Relaxed structures from a DFT study of these cases:
- an O vacancy with added 2 F near the interface of HfO2 on Si(001)
- an O vacancy near the interface of HfO2 on Si(001)

They can include metastable forms and reference structures, such as a clean host or a free molecule. Learned potentials proposed many of the starting structures, and made any amorphous part.

A periodic cell (F2H4Hf39O89Si104), relaxed in r2SCAN:
238
Lattice="10.8885 0 0 0 10.8885 0 -0.3885 -0.5417 31.6355" pbc="T T T"
O 1.34 9.356 0.157
O 1.2 4.15 0.266
Si 7.643 8.384 0.38
Si 0.165 10.482 0.397
Si 5.362 10.708 0.427
Si 2.416 3.077 0.532
Si 10.878 5.191 0.647
Si 7.453 3.18 0.726
Si 5.836 4.975 0.716
Si 2.399 8.222 0.684
Si 1.243 1.318 1.668
Si 9.331 9.481 1.69
Si 6.541 1.34 1.836
Si 9.311 4.028 1.917
Si 3.982 4.11 1.921
Si 6.702 6.797 1.889
Si 3.933 9.502 1.878
Si 1.146 6.75 1.965
Si 8.02 -0.013 3.106
Si 10.735 2.608 3.137
Si 2.557 0.022 3.169
Si 5.291 8.129 3.223
Si 10.635 8.157 3.197
Si 5.226 2.665 3.278
Si 2.596 5.449 3.268
Si 8.061 5.475 3.287
Si 9.363 1.311 4.536
Si 1.198 4.022 4.524
Si 1.164 9.531 4.516
Si 6.672 9.522 4.523
Si 3.881 1.322 4.621
Si 6.638 4.072 4.568
Si 3.921 6.814 4.62
Si 9.389 6.809 4.649
Si 5.298 -0.033 5.915
Si 10.708 -0.027 5.92
Si 2.532 2.702 5.946
Si 8.015 2.699 5.903
Si 5.283 5.429 5.948
Si 10.767 5.407 5.924
Si 2.529 8.18 5.917
Si 7.994 8.174 5.94
Si 1.17 1.342 7.29
Si 6.647 1.342 7.283
Si 3.911 4.067 7.298
Si 9.378 4.062 7.268
Si 1.212 6.784 7.301
Si 6.643 6.808 7.295
Si 3.917 9.514 7.275
Si 9.357 9.512 7.306
Si 2.559 -0.008 8.623
Si 5.28 2.704 8.646
Si 8.026 5.439 8.619
Si 5.264 8.154 8.649
Si 7.997 -0.015 8.666
Si 10.721 2.714 8.652
Si 2.572 5.429 8.674
Si 10.718 8.142 8.652
Si 3.893 1.351 10.006
Si 9.365 1.358 10.01
Si 1.203 4.058 10.03
Si 6.661 4.091 9.973
Si 3.941 6.786 10.033
Si 9.371 6.772 10.023
Si 1.212 9.515 9.983
Si 6.607 9.521 10.026
Si -0.124 0.011 11.341
Si 8.011 2.748 11.34
Si 5.237 0.014 11.384
Si 2.552 2.692 11.41
Si -0.132 5.429 11.397
Si 5.311 5.408 11.377
Si 7.959 8.114 11.354
Si 2.562 8.161 11.352
Si 9.36 9.517 12.595
Si 6.582 1.464 12.68
Si 9.397 4.049 12.74
Si 3.95 4.051 12.744
Si 1.268 6.784 12.744
Si 3.864 9.53 12.746
Si 1.194 1.338 12.808
Si 6.635 6.754 12.787
Si 7.996 0.061 13.841
Si 10.707 8.173 13.96
Si 2.676 5.427 14.13
Si 8.05 5.369 14.128
Si 5.203 8.14 14.075
Si 2.538 -0.03 14.199
Si -0.139 2.743 14.172
Si 5.268 2.749 14.205
Si 6.654 9.607 15.156
Si 9.243 1.33 15.338
Si 9.486 6.754 15.375
Si 1.301 4.102 15.509
Si 1.106 9.433 15.46
Si 3.94 1.297 15.582
Si 6.689 4.114 15.615
Si 3.972 6.805 15.617
Si 8.062 8.272 16.373
Si 10.262 10.555 16.601
Si 0.349 5.876 16.718
Si 2.004 7.633 16.67
Si 5.537 -0.002 16.76
Si 7.684 2.321 16.815
Si 2.722 2.815 16.916
Si 5.817 5.928 16.958
F 1.292 1.563 17.07
F 3.956 3.971 17.081
O 6.833 7.367 17.152
O 9.094 9.399 17.169
O 6.606 1.147 17.317
H 8.371 2.833 18.025
O 5.013 9.883 17.972
O 10.419 0.299 18.113
H 2.181 8.057 18.076
O -0.037 5.434 18.226
O 2.629 2.646 18.577
O 5.724 5.804 18.599
Hf 5.923 7.985 19.151
Hf 1.026 1.432 19.273
O 7.705 8.829 19.262
Hf 9.144 10.196 19.371
O 1.695 10.36 19.454
O 3.883 7.897 19.624
O 10.572 2.817 19.731
Hf 3.659 10.012 19.7
O 8.528 6.101 19.84
O 8.028 0.896 19.875
O 4.302 1.043 19.99
O 5.941 3.003 20.038
Hf 10.095 4.826 19.954
Hf 3.891 3.181 20.243
O 10.114 8.698 20.288
O 2.477 4.621 20.548
Hf 6.817 4.92 20.485
O 5.517 9.705 20.607
O 8.495 3.735 20.653
O 10.489 0.364 20.757
Hf 6.21 0.945 20.775
O 6.498 7.139 20.837
O 2.041 1.982 21.042
O 4.816 5.059 21.091
Hf 3.296 6.608 21.172
Hf 8.414 7.8 21.185
Hf 9.223 1.972 21.367
O 0.309 5.253 21.54
Hf 0.825 9.595 21.453
O 1.502 7.637 21.573
O 2.903 10.055 21.605
O 7.768 9.797 21.767
O 7.312 1.924 22.193
O 4.018 2.863 22.278
Hf 1.632 3.79 22.291
O 9.133 6.319 22.425
O 4.387 7.685 22.363
O 6.903 4.897 22.525
O 5.228 0.439 22.627
O -0.245 2.817 22.558
Hf 3.174 0.857 22.715
Hf 5.725 9.071 22.721
O 10.207 8.705 22.838
O 3.028 5.438 22.962
Hf 0.167 6.752 22.997
Hf 4.997 4.517 23.245
O 1.051 -0.261 23.258
O 7.434 7.952 23.262
O 9.226 0.755 23.375
O 2.021 2.237 23.682
Hf 8.643 9.741 23.698
Hf 7.837 5.993 24.032
Hf 0.196 1.47 24.093
Hf 6.795 1.473 24.104
O 0.858 5.029 24.067
O 1.633 7.72 24.349
O 6.73 10.338 24.332
O 5.945 3.22 24.434
O 3.285 -0.254 24.486
O 5.728 5.99 24.518
O 4.997 8.604 24.75
O 9.934 6.649 24.841
Hf 2.615 5.992 24.965
O 3.661 4.239 25.104
O 8.549 4.406 25.222
Hf 1.645 9.574 25.257
O 0.249 2.855 25.543
O 5.167 1.29 25.61
O 8.879 9.606 25.693
O 0.717 0.393 25.796
O 8.013 1.504 25.761
Hf 10.52 4.8 25.775
O 7.656 7.028 25.855
Hf 4.745 10.256 25.904
Hf 5.684 7.26 26.096
Hf 4.417 2.981 26.387
O 3.667 6.846 26.49
O 1.414 5.657 26.561
Hf 9.416 7.767 26.573
O 0.353 8.702 26.738
O 3.036 9.494 26.793
Hf 7.814 3.28 26.865
O 5.956 4.185 26.896
O 6.238 9.21 27.038
Hf 8.015 -0.143 27.305
O 2.531 2.683 27.332
Hf 0.494 1.824 27.363
O 9.789 3.38 27.368
O 9.9 5.99 27.518
O 9.824 0.495 27.864
O 4.489 0.319 27.953
O 7.097 1.691 28.01
Hf 2.348 6.676 28.129
O 6.129 6.736 28.111
O 8.896 8.899 28.213
O 1.436 0.221 28.557
O 7.835 4.318 28.747
O 3.692 5.293 28.676
Hf -0.068 9.722 28.691
O 4.748 2.95 28.762
Hf 3.123 9.934 28.831
Hf 5.868 4.891 28.88
Hf 10.116 4.628 29.027
O 1.644 8.465 29.011
O 0.555 2.977 29.089
Hf 2.532 3.617 29.143
O 6.941 -0.445 29.192
O 1.22 5.37 29.19
O 4.382 8.436 29.231
Hf 6.37 8.48 29.179
Hf 5.64 1.162 29.28
O 7.495 7.36 30.488
O 10.209 10.239 30.516
O 4.421 -0.041 30.646
O 2.795 2.434 30.736
O 5.37 4.868 30.795
H 7.271 2.298 30.881
O 9.78 5.127 30.915
H 2.664 7.001 31.165
O 6.089 9.018 31.575

A periodic cell (F2H4Hf39O89Si104), relaxed in r2SCAN:
238
Lattice="10.8885 0 0 0 10.8885 0 -0.3885 -0.5417 31.6355" pbc="T T T"
O 1.331 9.358 0.149
O 1.195 4.155 0.267
Si 7.644 8.384 0.386
Si 0.16 10.487 0.396
Si 5.362 10.71 0.422
Si 2.406 3.078 0.54
Si 10.871 5.196 0.644
Si 7.446 3.186 0.725
Si 5.828 4.98 0.721
Si 2.392 8.226 0.676
Si 1.233 1.322 1.67
Si 9.327 9.487 1.689
Si 6.535 1.344 1.83
Si 9.303 4.035 1.914
Si 3.973 4.116 1.922
Si 6.694 6.802 1.892
Si 3.926 9.507 1.868
Si 1.139 6.757 1.959
Si 8.014 -0.006 3.1
Si 10.725 2.614 3.134
Si 2.55 0.025 3.163
Si 5.281 8.137 3.217
Si 10.629 8.163 3.192
Si 5.218 2.668 3.272
Si 2.586 5.456 3.263
Si 8.052 5.48 3.286
Si 9.352 1.319 4.53
Si 1.189 4.029 4.517
Si 1.155 9.537 4.509
Si 6.663 9.531 4.514
Si 3.872 1.327 4.612
Si 6.625 4.077 4.563
Si 3.91 6.823 4.611
Si 9.381 6.817 4.643
Si 5.289 -0.026 5.904
Si 10.697 -0.02 5.911
Si 2.523 2.708 5.935
Si 8.003 2.706 5.895
Si 5.267 5.436 5.938
Si 10.757 5.413 5.915
Si 2.517 8.186 5.908
Si 7.984 8.184 5.929
Si 6.635 1.349 7.272
Si 1.159 1.351 7.275
Si 3.894 4.075 7.289
Si 9.365 4.071 7.255
Si 1.199 6.792 7.29
Si 6.631 6.815 7.277
Si 3.906 9.521 7.26
Si 9.345 9.522 7.297
Si 2.548 0.001 8.603
Si 5.275 2.721 8.631
Si 10.705 2.721 8.635
Si 8.017 5.454 8.601
Si 5.249 8.155 8.628
Si 10.706 8.15 8.64
Si 7.983 -0.006 8.656
Si 2.545 5.431 8.667
Si 3.877 1.372 9.975
Si 9.355 1.368 9.997
Si 1.156 4.074 10.028
Si 6.664 4.105 9.957
Si 3.929 6.782 10.007
Si 9.355 6.786 10.013
Si 1.203 9.524 9.963
Si 6.592 9.518 10.002
Si 5.223 0.026 11.335
Si 10.748 0.012 11.32
Si 8.023 2.776 11.332
Si 2.544 8.149 11.317
Si 7.945 8.122 11.344
Si 2.525 2.709 11.375
Si 5.309 5.418 11.354
Si 10.701 5.437 11.417
Si 6.588 1.463 12.614
Si 9.347 9.525 12.585
Si 3.928 4.064 12.696
Si 1.237 6.797 12.727
Si 3.854 9.531 12.675
Si 1.165 1.361 12.771
Si 9.339 4.084 12.817
Si 6.628 6.754 12.78
Si 8.012 0.109 13.814
Si 5.243 8.209 14.008
Si 10.659 8.154 13.96
Si 2.49 -0.067 14.102
Si 5.242 2.713 14.105
Si 2.696 5.475 14.086
Si -0.111 2.776 14.19
Si 7.935 5.374 14.242
Si 6.723 9.611 15.118
Si 9.222 1.397 15.341
Si 3.989 1.175 15.417
Si 9.474 6.736 15.425
Si 1.059 9.465 15.422
Si 1.41 4.117 15.515
Si 3.966 6.948 15.511
Si 6.453 4.053 15.665
Si 8.104 8.323 16.412
Si 10.259 -0.265 16.585
Si 1.995 7.688 16.614
Si 5.557 -0.053 16.729
Si 0.397 5.873 16.723
Si 7.603 2.334 16.813
Si 2.754 2.567 16.779
Si 5.123 5.556 17.079
O 9.129 9.468 17.191
O 6.59 1.109 17.32
O 6.931 7.691 17.305
F 3.608 5.143 17.576
O 1.754 1.788 17.746
F 3.917 2.904 17.974
H 8.289 2.873 18.015
H 2.238 8.106 18.012
O 4.982 9.89 17.959
O 10.467 0.356 18.09
O 0.027 5.434 18.235
O 5.805 5.82 18.552
Hf 5.975 7.991 19.069
Hf 9.2 10.19 19.348
O 7.715 8.926 19.427
Hf 0.93 1.325 19.471
O 3.903 7.871 19.597
O 1.65 10.232 19.58
Hf 3.665 9.982 19.705
O 10.572 2.828 19.799
O 8.077 0.883 19.895
O 8.59 6.135 19.859
O 4.345 1.031 19.983
Hf 10.132 4.843 19.959
O 6.029 3.005 20.056
Hf 4.027 3.154 20.3
O 10.119 8.703 20.326
O 2.525 4.531 20.481
Hf 6.857 4.946 20.471
O 5.487 9.684 20.621
O 8.525 3.775 20.692
O 10.465 0.344 20.817
Hf 6.261 0.832 20.802
O 6.523 7.114 20.793
O 2.132 1.991 20.987
O 4.844 5.035 21.088
Hf 3.339 6.585 21.141
Hf 8.398 7.815 21.197
Hf 9.201 1.999 21.398
O 0.363 5.261 21.533
Hf 0.862 9.539 21.492
O 1.533 7.612 21.597
O 2.957 10.039 21.646
O 7.628 9.884 21.889
O 7.304 1.914 22.202
O 4.113 2.823 22.303
Hf 1.66 3.788 22.265
O 4.413 7.635 22.349
O 9.153 6.317 22.435
O 6.922 4.92 22.523
O -0.218 2.806 22.563
O 5.258 0.405 22.668
Hf 3.219 0.825 22.752
Hf 5.706 9.065 22.763
O 3.047 5.39 22.938
O 10.188 8.709 22.869
Hf 0.172 6.742 23.014
O 1.081 -0.273 23.274
Hf 5.044 4.505 23.263
O 7.437 7.949 23.267
O 9.229 0.759 23.411
O 2.041 2.233 23.641
Hf 8.63 9.744 23.73
Hf 7.856 5.993 24.038
Hf 0.22 1.458 24.092
Hf 6.796 1.47 24.115
O 0.874 5.022 24.061
O 1.652 7.709 24.354
O 3.312 -0.267 24.501
O 6.045 3.248 24.454
O 5.741 5.986 24.53
O 6.698 10.338 24.462
O 4.983 8.577 24.761
O 9.952 6.642 24.853
Hf 2.635 5.971 24.952
O 3.688 4.217 25.106
O 8.571 4.407 25.221
Hf 1.67 9.558 25.278
O 0.28 2.845 25.543
O 5.131 1.326 25.584
O 8.892 9.602 25.715
O 0.743 0.385 25.803
O 8.02 1.499 25.774
Hf 10.538 4.786 25.777
O 7.667 7.029 25.862
Hf 4.803 10.263 25.9
Hf 5.69 7.247 26.114
Hf 4.403 2.978 26.431
O 3.675 6.82 26.491
O 1.431 5.641 26.551
Hf 9.429 7.757 26.584
O 0.372 8.689 26.744
Hf 7.81 3.28 26.845
O 3.074 9.475 26.793
O 5.952 4.186 26.912
O 6.245 9.188 27.06
Hf 8.03 -0.145 27.314
Hf 0.498 1.814 27.367
O 2.527 2.683 27.354
O 9.79 3.366 27.358
O 9.914 5.977 27.518
O 4.512 0.322 27.939
O 9.838 0.485 27.87
O 7.104 1.692 28.013
Hf 2.35 6.662 28.123
O 6.136 6.727 28.126
O 8.916 8.887 28.225
O 1.451 0.212 28.558
O 7.845 4.313 28.746
O 3.692 5.283 28.681
Hf -0.053 9.712 28.702
O 4.75 2.945 28.78
Hf 3.141 9.925 28.814
Hf 5.877 4.885 28.891
Hf 10.103 4.612 29.024
O 1.66 8.457 29.01
O 0.545 2.967 29.097
O 6.956 -0.448 29.197
Hf 2.52 3.618 29.163
O 1.216 5.361 29.187
O 4.396 8.436 29.248
Hf 6.38 8.476 29.188
Hf 5.653 1.159 29.283
O 7.502 7.355 30.498
O 10.209 10.252 30.516
O 4.431 -0.038 30.64
O 2.788 2.427 30.748
O 5.365 4.875 30.802
H 7.264 2.31 30.879
O 9.776 5.128 30.91
H 2.658 7.003 31.159
O 6.093 9.02 31.577

A periodic cell (F2H4Hf39O89Si104, charge +2), relaxed in r2SCAN:
238
Lattice="10.8885 0 0 0 10.8885 0 -0.3885 -0.5417 31.6355" pbc="T T T"
O 1.354 9.34 0.166
O 1.207 4.129 0.289
Si 7.659 8.375 0.373
Si 0.179 10.465 0.388
Si 5.384 10.707 0.425
Si 2.431 3.062 0.523
Si -0.001 5.177 0.643
Si 7.475 3.167 0.72
Si 5.854 4.958 0.707
Si 2.42 8.205 0.668
Si 1.258 1.301 1.657
Si 9.349 9.464 1.684
Si 6.562 1.332 1.836
Si 9.321 4.014 1.918
Si 4.001 4.092 1.914
Si 6.718 6.781 1.882
Si 3.951 9.488 1.865
Si 1.165 6.736 1.954
Si 8.037 -0.031 3.099
Si 10.753 2.588 3.128
Si 2.571 0.002 3.159
Si 5.305 8.111 3.214
Si 10.652 8.14 3.188
Si 5.243 2.649 3.274
Si 2.612 5.43 3.257
Si 8.07 5.458 3.286
Si 9.374 1.298 4.52
Si 1.206 4.009 4.505
Si 1.173 9.518 4.5
Si 6.681 9.509 4.508
Si 3.889 1.309 4.603
Si 6.644 4.059 4.561
Si 3.929 6.801 4.604
Si 9.398 6.8 4.635
Si 5.307 -0.049 5.907
Si 10.718 -0.044 5.915
Si 2.54 2.687 5.938
Si 8.024 2.68 5.898
Si 5.286 5.412 5.944
Si 10.776 5.389 5.915
Si 2.536 8.163 5.91
Si 8.002 8.162 5.935
Si 9.379 4.052 7.248
Si 1.172 1.333 7.27
Si 6.649 1.33 7.266
Si 3.906 4.055 7.284
Si 1.21 6.774 7.282
Si 6.642 6.797 7.274
Si 3.92 9.503 7.255
Si 9.358 9.506 7.294
Si 2.561 -0.023 8.617
Si 5.281 2.688 8.644
Si 10.723 2.701 8.645
Si 8.024 5.426 8.61
Si 5.265 8.139 8.64
Si 7.997 -0.026 8.669
Si 2.566 5.413 8.675
Si 10.72 8.129 8.653
Si 3.887 1.339 9.989
Si 9.363 1.357 9.997
Si 1.187 4.05 10.019
Si 6.65 4.088 9.952
Si 3.934 6.778 10.012
Si 9.36 6.764 10.006
Si 1.21 9.508 9.97
Si 6.603 9.503 10.008
Si -0.128 0 11.34
Si 8.007 2.752 11.337
Si 5.228 -0.021 11.383
Si 2.545 2.679 11.408
Si 5.306 5.404 11.374
Si 10.73 5.416 11.405
Si 2.556 8.146 11.353
Si 7.951 8.1 11.362
Si 6.571 1.447 12.627
Si 9.36 9.501 12.581
Si 3.941 4.045 12.716
Si 1.25 6.77 12.723
Si 1.19 1.328 12.794
Si 9.359 4.062 12.757
Si 6.625 6.74 12.789
Si 3.865 9.494 12.75
Si 7.998 0.062 13.832
Si 10.694 8.156 13.974
Si 2.67 5.429 14.118
Si 5.211 8.11 14.121
Si 2.538 -0.053 14.194
Si -0.154 2.74 14.162
Si 5.281 2.728 14.159
Si 8.008 5.378 14.19
Si 6.656 9.616 15.122
Si 9.242 1.331 15.329
Si 9.454 6.774 15.398
Si 3.988 1.288 15.519
Si 1.274 4.131 15.474
Si 1.094 9.428 15.456
Si 6.636 4.048 15.605
Si 3.933 6.78 15.634
Si 8.062 8.342 16.447
Si 10.276 10.584 16.629
F 1.246 1.405 16.748
Si 0.327 5.891 16.745
Si 1.986 7.642 16.684
Si 5.557 -0.015 16.773
Si 7.691 2.307 16.822
Si 2.457 2.542 16.814
Si 5.284 5.361 17.082
O 9.111 9.459 17.186
O 6.628 1.125 17.313
O 6.877 7.646 17.26
F 4.166 4.209 17.507
H 8.371 2.85 18.02
O 4.989 9.899 17.951
O 10.453 0.345 18.121
H 2.191 8.057 18.087
O -0.018 5.406 18.23
O 2.535 2.536 18.446
O 5.795 5.797 18.56
Hf 5.975 7.98 19.087
Hf 1.005 1.399 19.437
O 7.729 8.894 19.367
Hf 9.174 10.218 19.404
O 1.691 10.321 19.491
O 3.914 7.88 19.583
O 10.568 2.823 19.742
Hf 3.678 9.991 19.728
O 8.569 6.114 19.838
O 8.05 0.915 19.897
O 4.313 1.048 19.948
O 5.956 3.01 20.012
Hf 10.109 4.836 19.991
Hf 3.91 3.168 20.22
O 10.132 8.718 20.32
O 2.479 4.577 20.513
Hf 6.838 4.935 20.486
O 5.525 9.722 20.608
O 8.512 3.754 20.686
O 10.505 0.381 20.798
Hf 6.216 0.935 20.785
O 6.523 7.112 20.794
O 2.055 1.961 21.063
O 4.819 5.05 21.06
Hf 3.332 6.609 21.159
Hf 8.407 7.816 21.196
Hf 9.209 1.99 21.411
Hf 0.851 9.568 21.488
O 0.344 5.265 21.553
O 1.528 7.634 21.581
O 2.934 10.055 21.627
O 7.741 9.836 21.821
O 7.301 1.939 22.204
O 4.032 2.861 22.245
Hf 1.661 3.806 22.308
O 4.417 7.683 22.337
O 9.147 6.32 22.424
O 6.905 4.904 22.521
O 5.238 0.441 22.637
O -0.222 2.824 22.563
Hf 5.734 9.089 22.739
Hf 3.191 0.846 22.756
O 3.045 5.438 22.945
O 10.221 8.717 22.865
Hf 0.175 6.754 23.012
Hf 5.01 4.515 23.239
O 1.08 -0.252 23.268
O 7.442 7.953 23.256
O 9.231 0.77 23.391
O 2.042 2.247 23.689
Hf 8.651 9.748 23.718
Hf 7.849 5.992 24.033
Hf 0.214 1.475 24.102
Hf 6.803 1.476 24.121
O 0.877 5.03 24.068
O 5.944 3.22 24.433
O 1.646 7.723 24.351
O 6.725 10.341 24.371
O 3.302 -0.255 24.505
O 5.737 5.986 24.513
O 4.998 8.596 24.746
O 9.945 6.645 24.845
Hf 2.63 5.994 24.964
O 3.668 4.239 25.09
O 8.559 4.403 25.22
Hf 1.659 9.569 25.274
O 0.265 2.855 25.55
O 5.175 1.294 25.615
O 8.888 9.609 25.708
O 0.729 0.391 25.802
O 8.023 1.508 25.771
Hf 10.531 4.797 25.776
O 7.666 7.028 25.85
Hf 4.776 10.253 25.91
Hf 5.691 7.251 26.093
Hf 4.424 2.986 26.38
O 3.677 6.838 26.493
O 1.425 5.655 26.557
Hf 9.42 7.763 26.579
O 0.365 8.696 26.748
O 3.058 9.478 26.798
Hf 7.826 3.284 26.87
O 5.965 4.187 26.895
O 6.25 9.198 27.043
Hf 8.032 -0.137 27.315
O 2.541 2.685 27.33
Hf 0.507 1.821 27.369
O 9.801 3.379 27.372
O 9.911 5.985 27.518
O 4.503 0.313 27.95
O 9.84 0.492 27.873
O 7.114 1.696 28.021
Hf 2.347 6.668 28.124
O 6.137 6.731 28.106
O 8.906 8.892 28.221
O 1.451 0.215 28.561
O 3.698 5.295 28.679
Hf -0.053 9.714 28.685
O 4.755 2.951 28.762
O 7.843 4.32 28.753
Hf 3.137 9.924 28.821
Hf 5.876 4.889 28.874
Hf 10.123 4.623 29.025
O 1.661 8.457 29.018
O 0.567 2.973 29.097
Hf 2.545 3.617 29.137
O 6.953 -0.445 29.194
O 1.225 5.366 29.194
Hf 6.394 8.477 29.162
Hf 5.648 1.161 29.271
O 4.415 8.453 29.262
O 7.507 7.351 30.489
O 10.217 10.227 30.518
O 4.448 -0.024 30.665
O 2.81 2.429 30.736
O 5.373 4.86 30.798
H 7.317 2.283 30.886
O 9.783 5.113 30.923
H 2.687 6.982 31.155
O 6.118 9.02 31.605

A periodic cell (F2H4Hf39O89Si104), relaxed in r2SCAN:
238
Lattice="10.8885 0 0 0 10.8885 0 -0.3885 -0.5417 31.6355" pbc="T T T"
O 1.331 9.356 0.15
O 1.195 4.153 0.267
Si 7.644 8.382 0.386
Si 0.161 10.485 0.396
Si 5.363 10.708 0.422
Si 2.407 3.076 0.54
Si 10.872 5.194 0.644
Si 7.446 3.184 0.726
Si 5.828 4.978 0.722
Si 2.392 8.223 0.677
Si 1.234 1.32 1.67
Si 9.328 9.485 1.689
Si 6.535 1.342 1.83
Si 9.304 4.032 1.914
Si 3.973 4.114 1.922
Si 6.695 6.8 1.892
Si 3.927 9.505 1.868
Si 1.139 6.755 1.959
Si 8.014 -0.008 3.1
Si 10.726 2.612 3.134
Si 2.551 0.023 3.163
Si 5.282 8.135 3.217
Si 10.629 8.161 3.193
Si 5.219 2.666 3.272
Si 2.587 5.454 3.263
Si 8.052 5.478 3.286
Si 9.353 1.317 4.53
Si 1.189 4.027 4.517
Si 1.155 9.535 4.509
Si 6.664 9.528 4.514
Si 3.873 1.325 4.612
Si 6.626 4.074 4.563
Si 3.91 6.821 4.611
Si 9.382 6.814 4.643
Si 5.29 -0.029 5.904
Si 10.698 -0.022 5.911
Si 2.524 2.706 5.935
Si 8.004 2.704 5.895
Si 5.267 5.434 5.938
Si 10.758 5.411 5.915
Si 2.518 8.184 5.908
Si 7.985 8.182 5.929
Si 1.159 1.349 7.275
Si 6.635 1.347 7.272
Si 3.894 4.073 7.29
Si 9.366 4.069 7.255
Si 1.2 6.79 7.29
Si 6.632 6.813 7.277
Si 3.907 9.519 7.26
Si 9.345 9.52 7.298
Si 2.549 -0.001 8.604
Si 5.276 2.719 8.631
Si 10.706 2.719 8.635
Si 8.018 5.452 8.601
Si 10.706 8.148 8.64
Si 5.25 8.153 8.628
Si 7.984 -0.008 8.656
Si 2.545 5.429 8.667
Si 3.878 1.37 9.975
Si 9.355 1.366 9.997
Si 1.157 4.072 10.028
Si 6.665 4.103 9.957
Si 3.93 6.78 10.008
Si 9.356 6.784 10.014
Si 1.204 9.522 9.963
Si 6.592 9.515 10.003
Si -0.139 0.01 11.32
Si 5.224 0.024 11.335
Si 8.024 2.774 11.332
Si 2.545 8.147 11.318
Si 7.946 8.12 11.344
Si 2.526 2.707 11.376
Si 5.31 5.416 11.354
Si 10.702 5.436 11.417
Si 6.589 1.461 12.614
Si 9.347 9.523 12.585
Si 3.929 4.063 12.696
Si 1.238 6.795 12.727
Si 3.855 9.529 12.675
Si 1.166 1.359 12.771
Si 9.339 4.082 12.817
Si 6.629 6.752 12.78
Si 8.013 0.108 13.814
Si 5.243 8.208 14.008
Si 10.659 8.153 13.96
Si 2.491 -0.069 14.102
Si 5.243 2.711 14.105
Si 2.697 5.474 14.086
Si -0.11 2.775 14.19
Si 7.936 5.373 14.242
Si 6.723 9.61 15.117
Si 9.223 1.396 15.34
Si 3.99 1.174 15.417
Si 9.475 6.734 15.425
Si 1.06 9.464 15.423
Si 1.41 4.116 15.515
Si 3.967 6.946 15.511
Si 6.454 4.052 15.665
Si 8.104 8.322 16.412
Si 10.259 -0.266 16.585
Si 1.996 7.687 16.614
Si 5.558 -0.055 16.729
Si 0.397 5.872 16.723
Si 7.604 2.333 16.813
Si 2.754 2.565 16.778
Si 5.124 5.555 17.08
O 9.129 9.468 17.191
O 6.592 1.107 17.319
O 6.931 7.691 17.305
F 3.61 5.142 17.578
O 1.754 1.787 17.745
F 3.917 2.902 17.974
H 8.291 2.87 18.014
H 2.239 8.103 18.013
O 4.983 9.889 17.96
O 10.467 0.356 18.09
O 0.027 5.433 18.235
O 5.806 5.82 18.552
Hf 5.975 7.991 19.069
Hf 9.2 10.19 19.348
O 7.715 8.926 19.427
Hf 0.93 1.325 19.471
O 3.903 7.871 19.598
O 1.65 10.232 19.58
Hf 3.666 9.982 19.706
O 10.572 2.828 19.8
O 8.077 0.882 19.896
O 8.589 6.135 19.859
O 4.344 1.031 19.983
Hf 10.132 4.843 19.959
O 6.028 3.005 20.056
Hf 4.026 3.154 20.301
O 10.119 8.703 20.327
O 2.525 4.532 20.481
Hf 6.857 4.946 20.471
O 5.487 9.684 20.621
O 8.525 3.775 20.692
O 10.465 0.344 20.817
Hf 6.26 0.833 20.802
O 6.523 7.114 20.794
O 2.131 1.991 20.987
O 4.844 5.035 21.088
Hf 3.339 6.585 21.141
Hf 8.398 7.815 21.197
Hf 9.201 1.999 21.398
O 0.363 5.261 21.533
Hf 0.862 9.539 21.492
O 1.533 7.612 21.597
O 2.958 10.039 21.646
O 7.629 9.883 21.889
O 7.304 1.914 22.203
O 4.114 2.823 22.303
Hf 1.659 3.788 22.265
O 4.413 7.635 22.35
O 9.153 6.317 22.435
O 6.923 4.92 22.523
O -0.219 2.806 22.563
O 5.259 0.405 22.668
Hf 3.219 0.825 22.752
Hf 5.706 9.064 22.762
O 3.047 5.39 22.939
O 10.188 8.709 22.87
Hf 0.172 6.742 23.014
O 1.081 -0.272 23.274
Hf 5.044 4.504 23.263
O 7.437 7.949 23.267
O 9.229 0.759 23.412
O 2.041 2.233 23.641
Hf 8.63 9.744 23.731
Hf 7.856 5.992 24.038
Hf 0.22 1.458 24.092
Hf 6.796 1.47 24.115
O 0.874 5.022 24.062
O 1.653 7.708 24.355
O 3.312 -0.267 24.502
O 6.046 3.248 24.454
O 5.741 5.985 24.53
O 6.698 10.338 24.462
O 4.983 8.577 24.761
O 9.952 6.641 24.854
Hf 2.635 5.971 24.952
O 3.688 4.216 25.106
O 8.571 4.407 25.221
Hf 1.67 9.558 25.277
O 0.28 2.844 25.544
O 5.131 1.326 25.584
O 8.892 9.601 25.716
O 0.743 0.385 25.803
O 8.019 1.498 25.774
Hf 10.538 4.786 25.777
O 7.668 7.028 25.863
Hf 4.803 10.263 25.9
Hf 5.69 7.246 26.114
Hf 4.403 2.977 26.432
O 3.675 6.819 26.491
O 1.432 5.64 26.551
Hf 9.429 7.756 26.585
O 0.372 8.689 26.744
Hf 7.81 3.28 26.845
O 3.074 9.475 26.793
O 5.952 4.186 26.913
O 6.245 9.188 27.06
Hf 8.03 -0.145 27.314
Hf 0.498 1.814 27.367
O 2.527 2.682 27.355
O 9.79 3.365 27.358
O 9.914 5.976 27.518
O 4.512 0.321 27.939
O 9.838 0.484 27.87
O 7.104 1.691 28.013
Hf 2.35 6.661 28.123
O 6.135 6.726 28.126
O 8.916 8.887 28.226
O 1.451 0.212 28.558
O 7.846 4.313 28.746
O 3.692 5.282 28.682
Hf -0.053 9.712 28.702
O 4.75 2.944 28.78
Hf 3.142 9.924 28.814
Hf 5.877 4.885 28.891
Hf 10.103 4.612 29.025
O 1.66 8.457 29.01
O 0.545 2.966 29.097
O 6.956 -0.449 29.197
Hf 2.52 3.617 29.164
O 1.216 5.361 29.187
O 4.396 8.435 29.248
Hf 6.379 8.475 29.188
Hf 5.653 1.158 29.283
O 7.502 7.353 30.498
O 10.209 10.25 30.516
O 4.431 -0.039 30.64
O 2.788 2.426 30.748
O 5.365 4.874 30.802
H 7.265 2.308 30.879
O 9.776 5.126 30.91
H 2.657 7 31.16
O 6.094 9.018 31.577
